Relaxed structures from a DFT study of the aqueous equilibrium [Sn(OH)4(H2O)2] + C3H4O4 ⇌ [Sn(C3H2O4)(OH)2(H2O)2] + 2 H2O; ligand, in any protonation state: malonate

They can include metastable forms and fragments. Learned potentials proposed many of the starting structures.

A dissolved species (3 C, 8 H, 8 O and 1 Sn atoms, singlet), relaxed in B3LYP-D4 in a continuum of water:
20
pbc="F F F"
Sn -0.279 0.842 0.114
O 0.451 -0.973 0.824
C 0.379 -2.129 0.212
O 0.877 -3.136 0.705
C -0.377 -2.21 -1.108
C -0.052 -1.16 -2.164
O -0.053 0.1 -1.81
O 0.165 -1.494 -3.325
H -0.236 -3.206 -1.538
H -1.448 -2.089 -0.864
O -0.327 2.777 -0.371
O 1.917 1.247 0.052
O -2.221 0.373 0.286
O -0.143 1.388 2.263
H -1.247 3.071 -0.473
H 2.198 2.145 0.302
H 2.469 0.629 0.562
H -2.631 0.844 1.03
H 0.278 2.246 2.452
H 0.281 0.736 2.85

A dissolved species (3 C, 10 H, 9 O and 1 Sn atoms, singlet), relaxed in B3LYP-D4 in a continuum of water:
23
pbc="F F F"
Sn -0.097 1.723 0.699
O -0.402 -1.531 -1.913
C -0.626 -2.516 -1.227
O -1.166 -3.62 -1.725
C -0.329 -2.646 0.251
C 0.325 -1.39 0.788
O 1.532 -1.379 1.079
O -0.462 -0.371 0.86
H -1.283 -2.83 0.769
H 0.315 -3.524 0.401
O 1.997 1.161 1.146
O 0.736 3.497 0.222
O 0.475 1.01 -1.369
O -1.996 2.004 0.083
O -0.46 1.906 2.67
H 2.641 1.435 0.471
H -2.094 1.805 -0.861
H 0.059 4.097 -0.129
H -1.34 -3.505 -2.68
H -0.216 2.794 2.977
H 0.131 0.111 -1.611
H 0.235 1.616 -2.09
H 2.025 0.152 1.191

A dissolved species (3 C, 8 H, 8 O and 1 Sn atoms, singlet), relaxed in B3LYP-D4 in a continuum of water:
20
pbc="F F F"
Sn 1.016 -0.203 0.364
O 0.117 1.659 0.737
C -1.085 2.094 0.522
O -1.426 3.243 0.792
C -2.138 1.129 -0.033
C -1.699 0.206 -1.128
O -0.621 -0.404 -1.154
O -2.574 0.053 -2.087
H -3.021 1.69 -0.352
H -2.437 0.475 0.808
O -0.281 -1.272 1.469
O 2.432 0.15 1.756
O 1.691 -2.235 -0.352
O 1.993 0.448 -1.267
H 3.085 -0.567 1.784
H 2.891 0.716 -1.015
H 0.074 -1.378 2.366
H 1.665 -2.949 0.309
H 2.572 -2.266 -0.766
H -2.253 -0.588 -2.754

A dissolved species (3 C, 8 H, 8 O and 1 Sn atoms, singlet), relaxed in B3LYP-D4 in a continuum of water:
20
pbc="F F F"
Sn 0.298 0.618 -0.458
O -0.209 -0.17 1.394
C -0.358 -1.439 1.68
O -0.721 -1.796 2.797
C -0.025 -2.472 0.611
C -0.63 -2.26 -0.771
O -0.506 -1.084 -1.332
O -1.185 -3.187 -1.354
H -0.303 -3.465 0.976
H 1.072 -2.445 0.48
O -1.808 1.342 -0.285
O 0.281 1.573 -2.212
O 0.669 2.455 0.743
O 2.22 0.1 -0.218
H 2.735 0.317 -1.012
H 1.607 2.713 0.802
H 0.866 2.348 -2.185
H -2.014 2.172 -0.751
H 0.179 3.256 0.48
H -2.169 1.425 0.615

A dissolved species with 12 outer waters (3 C, 32 H, 20 O and 1 Sn atoms, singlet), relaxed in B3LYP-D4 in a continuum of water:
56
pbc="F F F"
Sn 0.03 -0.552 -0.56
O 0.439 -2.489 0.134
C 0.477 -3.578 -0.567
O 0.929 -4.626 -0.088
C -0.082 -3.567 -1.979
C 0.446 -2.48 -2.913
O 0.514 -1.257 -2.473
O 0.763 -2.769 -4.067
H 0.078 -4.545 -2.441
H -1.17 -3.398 -1.889
O 0.103 1.364 -1.14
O 2.132 -0.318 -0.209
O -1.941 -0.907 -0.899
O -0.259 -0.146 1.511
H -0.769 1.745 -1.406
H 2.528 0.608 -0.276
H 2.495 -0.757 0.626
H -2.484 -0.637 -0.141
H -0.588 0.771 1.76
H -0.801 -0.836 2.03
O 3.105 -1.448 1.944
H 2.796 -2.382 2.057
H 2.788 -0.981 2.732
O -3.378 2.413 0.578
H -3.938 3.149 0.865
H -2.607 2.418 1.194
O 1.82 2.625 -2.815
H 1.202 2.03 -2.322
H 1.392 3.494 -2.692
O -1.085 2.294 2.102
H -0.399 2.843 1.633
H -1.054 2.548 3.037
O -2.858 0.335 -3.125
H -2.563 -0.172 -2.322
H -3.795 0.115 -3.236
O -1.583 -1.957 2.788
H -0.934 -2.513 3.298
H -2.195 -1.599 3.45
O 0.223 -3.496 4.086
H 0.644 -3.023 4.819
H 0.959 -3.704 3.458
O 0.799 3.338 0.515
H 0.558 4.08 -0.074
H 0.581 2.55 -0.057
O -0.124 4.62 -1.886
H -0.885 4.003 -1.965
H -0.454 5.476 -2.196
O 3.213 2.093 -0.431
H 2.933 2.328 -1.347
H 2.615 2.645 0.113
O -2.19 2.699 -1.885
H -2.676 2.645 -1.027
H -2.534 1.949 -2.428
O 2.196 -4.02 2.249
H 2.838 -4.712 2.466
H 1.748 -4.309 1.411

A dissolved species with 12 outer waters (3 C, 34 H, 21 O and 1 Sn atoms, singlet), relaxed in B3LYP-D4 in a continuum of water:
59
pbc="F F F"
Sn 0.571 0.665 1.33
O 0.196 -2.684 -0.944
C -0.221 -3.524 -0.144
O -1.195 -4.353 -0.408
C 0.374 -3.704 1.237
C 0.945 -2.406 1.771
O 2.096 -2.348 2.222
O 0.135 -1.395 1.695
H -0.402 -4.071 1.925
H 1.163 -4.468 1.179
O 2.529 0.229 2.244
O 1.447 2.449 0.922
O 1.493 -0.244 -0.44
O -1.138 0.956 0.27
O -0.21 1.034 3.156
H 3.269 0.566 1.682
H -1.203 0.35 -0.5
H 0.955 2.92 0.223
H -1.667 -4.149 -1.298
H -0.037 1.949 3.431
H 1.107 -1.127 -0.652
H 1.381 0.337 -1.271
H 2.6 -0.765 2.325
O -2.669 -3.795 -2.429
H -2.22 -3.476 -3.228
H -3.088 -2.99 -2.027
O -2.725 -1.791 1.513
H -3.061 -0.889 1.725
H -1.753 -1.693 1.569
O -0.405 3.119 -1.222
H -0.89 2.425 -0.71
H -1.072 3.74 -1.552
O 3.896 4.806 -2.89
H 3.247 5.29 -2.356
H 4.745 5.224 -2.674
O 1.218 1.285 -2.511
H 0.672 2.033 -2.177
H 2.152 1.626 -2.547
O -1.191 -0.559 -2.206
H -0.725 -1.377 -1.94
H -0.502 0.016 -2.579
O -3.481 0.898 1.675
H -4.185 0.839 0.992
H -2.644 1.004 1.159
O 3.809 2.071 -2.36
H 3.872 3.041 -2.514
H 3.961 1.955 -1.396
O 0.712 -0.794 4.994
H 0.384 -0.125 4.344
H 1.301 -1.358 4.472
O -3.557 -1.553 -1.115
H -3.227 -1.707 -0.192
H -2.858 -1.004 -1.525
O 3.985 1.771 0.452
H 4.635 2.369 0.852
H 3.1 2.211 0.575
O -5.381 0.402 -0.352
H -5.44 1.071 -1.051
H -4.799 -0.304 -0.723
